Relaxed structures from a DFT study of a single Cu adatom at a close-packed step, with Ti in every second site of its edge, of Cu(100)

They can include metastable forms and reference structures, such as a clean host or a free molecule. Learned potentials proposed many of the starting structures, and made any amorphous part.

A clean slab (Cu78Ti2), relaxed in r2SCAN+rVV10 with the first 40 atoms held:
80
Lattice="10.0709 0 0 1.2589 11.4688 0 0 0 22.9" pbc="T T F"
Cu 1.259 7.6 2
Cu 3.777 7.6 2
Cu 6.294 7.6 2
Cu 8.812 7.6 2
Cu 1.259 10.087 2.391
Cu 3.777 10.087 2.391
Cu 6.294 10.087 2.391
Cu 8.812 10.087 2.391
Cu 2.518 1.105 2.782
Cu 5.035 1.105 2.782
Cu 7.553 1.105 2.782
Cu 10.071 1.105 2.782
Cu 2.518 3.593 3.172
Cu 5.035 3.593 3.172
Cu 7.553 3.593 3.172
Cu 10.071 3.593 3.172
Cu 2.518 6.08 3.563
Cu 5.035 6.08 3.563
Cu 7.553 6.08 3.563
Cu 10.071 6.08 3.563
Cu 2.518 8.567 3.954
Cu 5.035 8.567 3.954
Cu 7.553 8.567 3.954
Cu 10.071 8.567 3.954
Cu 2.518 11.054 4.345
Cu 5.035 11.054 4.345
Cu 7.553 11.054 4.345
Cu 10.071 11.054 4.345
Cu 1.259 2.073 4.736
Cu 3.777 2.073 4.736
Cu 6.294 2.073 4.736
Cu 8.812 2.073 4.736
Cu 1.259 4.56 5.127
Cu 3.777 4.56 5.127
Cu 6.294 4.56 5.127
Cu 8.812 4.56 5.127
Cu 1.259 7.047 5.517
Cu 3.777 7.047 5.517
Cu 6.294 7.047 5.517
Cu 8.812 7.047 5.517
Cu 1.26 9.533 5.92
Cu 3.776 9.54 5.927
Cu 6.296 9.533 5.92
Cu 8.812 9.54 5.927
Cu 2.517 0.541 6.313
Cu 5.038 0.544 6.309
Cu 7.553 0.54 6.313
Cu 10.073 0.544 6.309
Cu 2.517 3.02 6.703
Cu 5.038 3.02 6.702
Cu 7.552 3.02 6.703
Cu 10.073 3.02 6.702
Cu 2.51 5.506 7.082
Cu 5.043 5.505 7.084
Cu 7.545 5.506 7.082
Cu 10.079 5.505 7.084
Cu 2.534 7.999 7.468
Cu 5.02 7.997 7.468
Cu 7.569 7.999 7.468
Cu 10.056 7.997 7.468
Cu 2.526 10.543 7.917
Cu 5.028 10.529 7.91
Cu 7.561 10.542 7.917
Cu 10.063 10.529 7.91
Cu 1.26 1.533 8.241
Cu 3.778 1.5 8.235
Cu 6.296 1.533 8.241
Cu 8.813 1.5 8.235
Cu 3.777 3.945 8.604
Cu 8.812 3.945 8.603
Cu 1.261 4.017 8.618
Cu 6.296 4.017 8.618
Cu 3.775 6.379 8.975
Cu 8.81 6.379 8.975
Cu 1.259 6.528 9.029
Cu 6.295 6.527 9.029
Cu 1.262 8.988 9.291
Cu 6.297 8.988 9.291
Ti 3.78 8.875 9.604
Ti 8.815 8.874 9.604

A clean slab (Cu78Ti2), relaxed in PBEsol with the first 40 atoms held:
80
Lattice="10.08 0 0 1.26 11.4791 0 0 0 22.9206" pbc="T T F"
Cu 1.26 7.607 2.002
Cu 3.78 7.607 2.002
Cu 6.3 7.607 2.002
Cu 8.82 7.607 2.002
Cu 1.26 10.096 2.393
Cu 3.78 10.096 2.393
Cu 6.3 10.096 2.393
Cu 8.82 10.096 2.393
Cu 2.52 1.106 2.784
Cu 5.04 1.106 2.784
Cu 7.56 1.106 2.784
Cu 10.08 1.106 2.784
Cu 2.52 3.596 3.175
Cu 5.04 3.596 3.175
Cu 7.56 3.596 3.175
Cu 10.08 3.596 3.175
Cu 2.52 6.085 3.566
Cu 5.04 6.085 3.566
Cu 7.56 6.085 3.566
Cu 10.08 6.085 3.566
Cu 2.52 8.575 3.958
Cu 5.04 8.575 3.958
Cu 7.56 8.575 3.958
Cu 10.08 8.575 3.958
Cu 2.52 11.064 4.349
Cu 5.04 11.064 4.349
Cu 7.56 11.064 4.349
Cu 10.08 11.064 4.349
Cu 1.26 2.075 4.74
Cu 3.78 2.075 4.74
Cu 6.3 2.075 4.74
Cu 8.82 2.075 4.74
Cu 1.26 4.564 5.131
Cu 3.78 4.564 5.131
Cu 6.3 4.564 5.131
Cu 8.82 4.564 5.131
Cu 1.26 7.053 5.522
Cu 3.78 7.053 5.522
Cu 6.3 7.053 5.522
Cu 8.82 7.053 5.522
Cu 1.262 9.547 5.925
Cu 6.302 9.547 5.925
Cu 3.78 9.554 5.933
Cu 8.82 9.554 5.933
Cu 2.519 0.542 6.32
Cu 5.042 0.548 6.312
Cu 7.559 0.542 6.32
Cu 10.081 0.548 6.312
Cu 2.519 3.028 6.708
Cu 5.042 3.026 6.709
Cu 7.559 3.028 6.708
Cu 10.081 3.026 6.709
Cu 2.51 5.513 7.085
Cu 5.049 5.513 7.087
Cu 7.55 5.513 7.085
Cu 10.089 5.513 7.087
Cu 2.535 8.008 7.46
Cu 5.027 8.007 7.459
Cu 7.575 8.008 7.46
Cu 10.068 8.007 7.459
Cu 5.032 10.547 7.93
Cu 10.072 10.547 7.93
Cu 2.528 10.559 7.936
Cu 7.568 10.559 7.936
Cu 1.261 1.537 8.241
Cu 3.782 1.509 8.236
Cu 6.301 1.537 8.241
Cu 8.822 1.509 8.236
Cu 1.262 4.027 8.619
Cu 3.779 3.966 8.607
Cu 6.301 4.027 8.62
Cu 8.819 3.966 8.607
Cu 3.778 6.414 8.968
Cu 8.818 6.414 8.968
Cu 1.259 6.539 9.031
Cu 6.299 6.539 9.032
Cu 1.263 8.995 9.295
Cu 6.303 8.996 9.295
Ti 3.784 8.904 9.507
Ti 8.824 8.904 9.506

A clean slab (Cu78Ti2, net moment 2.3 μB), relaxed in PBEsol with the first 40 atoms held:
80
Lattice="10.08 0 0 1.26 11.4791 0 0 0 22.9206" pbc="T T F"
Cu 1.26 7.607 2.002
Cu 3.78 7.607 2.002
Cu 6.3 7.607 2.002
Cu 8.82 7.607 2.002
Cu 1.26 10.096 2.393
Cu 3.78 10.096 2.393
Cu 6.3 10.096 2.393
Cu 8.82 10.096 2.393
Cu 2.52 1.106 2.784
Cu 5.04 1.106 2.784
Cu 7.56 1.106 2.784
Cu 10.08 1.106 2.784
Cu 2.52 3.596 3.175
Cu 5.04 3.596 3.175
Cu 7.56 3.596 3.175
Cu 10.08 3.596 3.175
Cu 2.52 6.085 3.566
Cu 5.04 6.085 3.566
Cu 7.56 6.085 3.566
Cu 10.08 6.085 3.566
Cu 2.52 8.575 3.958
Cu 5.04 8.575 3.958
Cu 7.56 8.575 3.958
Cu 10.08 8.575 3.958
Cu 2.52 11.064 4.349
Cu 5.04 11.064 4.349
Cu 7.56 11.064 4.349
Cu 10.08 11.064 4.349
Cu 1.26 2.075 4.74
Cu 3.78 2.075 4.74
Cu 6.3 2.075 4.74
Cu 8.82 2.075 4.74
Cu 1.26 4.564 5.131
Cu 3.78 4.564 5.131
Cu 6.3 4.564 5.131
Cu 8.82 4.564 5.131
Cu 1.26 7.053 5.522
Cu 3.78 7.053 5.522
Cu 6.3 7.053 5.522
Cu 8.82 7.053 5.522
Cu 1.262 9.547 5.925
Cu 6.301 9.547 5.925
Cu 3.78 9.555 5.933
Cu 8.82 9.555 5.933
Cu 2.519 0.542 6.321
Cu 5.041 0.547 6.313
Cu 7.559 0.542 6.321
Cu 10.081 0.547 6.313
Cu 2.519 3.028 6.708
Cu 5.042 3.026 6.709
Cu 7.559 3.028 6.708
Cu 10.082 3.026 6.709
Cu 2.511 5.514 7.084
Cu 5.049 5.513 7.086
Cu 7.551 5.514 7.084
Cu 10.089 5.513 7.086
Cu 2.536 8.009 7.46
Cu 5.026 8.008 7.459
Cu 7.576 8.009 7.46
Cu 10.066 8.008 7.459
Cu 5.032 10.546 7.93
Cu 10.072 10.546 7.93
Cu 2.528 10.558 7.936
Cu 7.568 10.558 7.936
Cu 1.261 1.537 8.241
Cu 3.782 1.51 8.236
Cu 6.301 1.537 8.241
Cu 8.822 1.51 8.236
Cu 1.262 4.026 8.619
Cu 3.779 3.968 8.607
Cu 6.302 4.026 8.619
Cu 8.819 3.968 8.607
Cu 3.779 6.418 8.968
Cu 8.819 6.418 8.968
Cu 1.26 6.538 9.029
Cu 6.3 6.538 9.029
Cu 1.262 8.992 9.289
Cu 6.302 8.992 9.289
Ti 3.782 8.907 9.518
Ti 8.822 8.907 9.518

A clean slab (Cu78Ti2), relaxed in RPBE with the first 40 atoms held:
80
Lattice="10.3891 0 0 1.2986 11.8312 0 0 0 23.6236" pbc="T T F"
Cu 1.299 7.84 2.063
Cu 3.896 7.84 2.063
Cu 6.493 7.84 2.063
Cu 9.091 7.84 2.063
Cu 1.299 10.406 2.466
Cu 3.896 10.406 2.466
Cu 6.493 10.406 2.466
Cu 9.091 10.406 2.466
Cu 2.597 1.14 2.87
Cu 5.194 1.14 2.87
Cu 7.792 1.14 2.87
Cu 10.389 1.14 2.87
Cu 2.597 3.706 3.273
Cu 5.194 3.706 3.273
Cu 7.792 3.706 3.273
Cu 10.389 3.706 3.273
Cu 2.597 6.272 3.676
Cu 5.194 6.272 3.676
Cu 7.792 6.272 3.676
Cu 10.389 6.272 3.676
Cu 2.597 8.838 4.079
Cu 5.194 8.838 4.079
Cu 7.792 8.838 4.079
Cu 10.389 8.838 4.079
Cu 2.597 11.403 4.482
Cu 5.194 11.403 4.482
Cu 7.792 11.403 4.482
Cu 10.389 11.403 4.482
Cu 1.299 2.138 4.886
Cu 3.896 2.138 4.886
Cu 6.493 2.138 4.886
Cu 9.091 2.138 4.886
Cu 1.299 4.704 5.289
Cu 3.896 4.704 5.289
Cu 6.493 4.704 5.289
Cu 9.091 4.704 5.289
Cu 1.299 7.27 5.692
Cu 3.896 7.27 5.692
Cu 6.493 7.27 5.692
Cu 9.091 7.27 5.692
Cu 1.3 9.835 6.101
Cu 3.895 9.841 6.111
Cu 6.495 9.835 6.101
Cu 9.09 9.841 6.111
Cu 2.596 0.555 6.512
Cu 5.196 0.558 6.507
Cu 7.79 0.555 6.512
Cu 10.391 0.558 6.507
Cu 2.595 3.12 6.912
Cu 5.197 3.119 6.911
Cu 7.79 3.12 6.912
Cu 10.392 3.119 6.911
Cu 2.587 5.683 7.305
Cu 5.204 5.682 7.307
Cu 7.782 5.683 7.305
Cu 10.399 5.682 7.307
Cu 2.611 8.254 7.695
Cu 5.182 8.252 7.694
Cu 7.806 8.254 7.695
Cu 10.377 8.252 7.694
Cu 2.606 10.875 8.173
Cu 5.184 10.861 8.165
Cu 7.801 10.875 8.173
Cu 10.379 10.861 8.165
Cu 1.299 1.586 8.485
Cu 3.898 1.552 8.478
Cu 6.494 1.586 8.485
Cu 9.092 1.552 8.478
Cu 3.895 4.078 8.866
Cu 9.089 4.078 8.866
Cu 1.3 4.153 8.882
Cu 6.495 4.152 8.882
Cu 3.895 6.596 9.251
Cu 9.089 6.596 9.251
Cu 1.298 6.75 9.315
Cu 6.493 6.75 9.315
Cu 1.3 9.282 9.595
Cu 6.495 9.282 9.595
Ti 3.898 9.155 9.801
Ti 9.092 9.155 9.801

A clean slab (Cu78Ti2, net moment 3.4 μB), relaxed in RPBE with the first 40 atoms held:
80
Lattice="10.3891 0 0 1.2986 11.8312 0 0 0 23.6236" pbc="T T F"
Cu 1.299 7.84 2.063
Cu 3.896 7.84 2.063
Cu 6.493 7.84 2.063
Cu 9.091 7.84 2.063
Cu 1.299 10.406 2.466
Cu 3.896 10.406 2.466
Cu 6.493 10.406 2.466
Cu 9.091 10.406 2.466
Cu 2.597 1.14 2.87
Cu 5.194 1.14 2.87
Cu 7.792 1.14 2.87
Cu 10.389 1.14 2.87
Cu 2.597 3.706 3.273
Cu 5.194 3.706 3.273
Cu 7.792 3.706 3.273
Cu 10.389 3.706 3.273
Cu 2.597 6.272 3.676
Cu 5.194 6.272 3.676
Cu 7.792 6.272 3.676
Cu 10.389 6.272 3.676
Cu 2.597 8.838 4.079
Cu 5.194 8.838 4.079
Cu 7.792 8.838 4.079
Cu 10.389 8.838 4.079
Cu 2.597 11.403 4.482
Cu 5.194 11.403 4.482
Cu 7.792 11.403 4.482
Cu 10.389 11.403 4.482
Cu 1.299 2.138 4.886
Cu 3.896 2.138 4.886
Cu 6.493 2.138 4.886
Cu 9.091 2.138 4.886
Cu 1.299 4.704 5.289
Cu 3.896 4.704 5.289
Cu 6.493 4.704 5.289
Cu 9.091 4.704 5.289
Cu 1.299 7.27 5.692
Cu 3.896 7.27 5.692
Cu 6.493 7.27 5.692
Cu 9.091 7.27 5.692
Cu 1.3 9.835 6.101
Cu 3.896 9.843 6.11
Cu 6.494 9.835 6.101
Cu 9.09 9.843 6.11
Cu 2.596 0.555 6.513
Cu 5.196 0.558 6.508
Cu 7.791 0.555 6.513
Cu 10.391 0.558 6.508
Cu 2.595 3.12 6.912
Cu 5.197 3.119 6.912
Cu 7.79 3.12 6.912
Cu 10.392 3.119 6.912
Cu 2.588 5.683 7.304
Cu 5.204 5.681 7.306
Cu 7.782 5.683 7.304
Cu 10.398 5.681 7.306
Cu 2.614 8.254 7.694
Cu 5.179 8.252 7.693
Cu 7.809 8.254 7.694
Cu 10.373 8.252 7.693
Cu 2.608 10.875 8.173
Cu 5.183 10.862 8.165
Cu 7.802 10.875 8.173
Cu 10.378 10.862 8.165
Cu 1.299 1.587 8.486
Cu 3.898 1.555 8.479
Cu 6.493 1.587 8.486
Cu 9.092 1.555 8.479
Cu 3.895 4.082 8.865
Cu 9.089 4.082 8.865
Cu 1.3 4.153 8.882
Cu 6.495 4.153 8.882
Cu 3.895 6.603 9.251
Cu 9.09 6.603 9.251
Cu 1.299 6.749 9.31
Cu 6.494 6.749 9.31
Cu 1.3 9.278 9.576
Cu 6.494 9.278 9.576
Ti 3.897 9.16 9.815
Ti 9.091 9.16 9.815
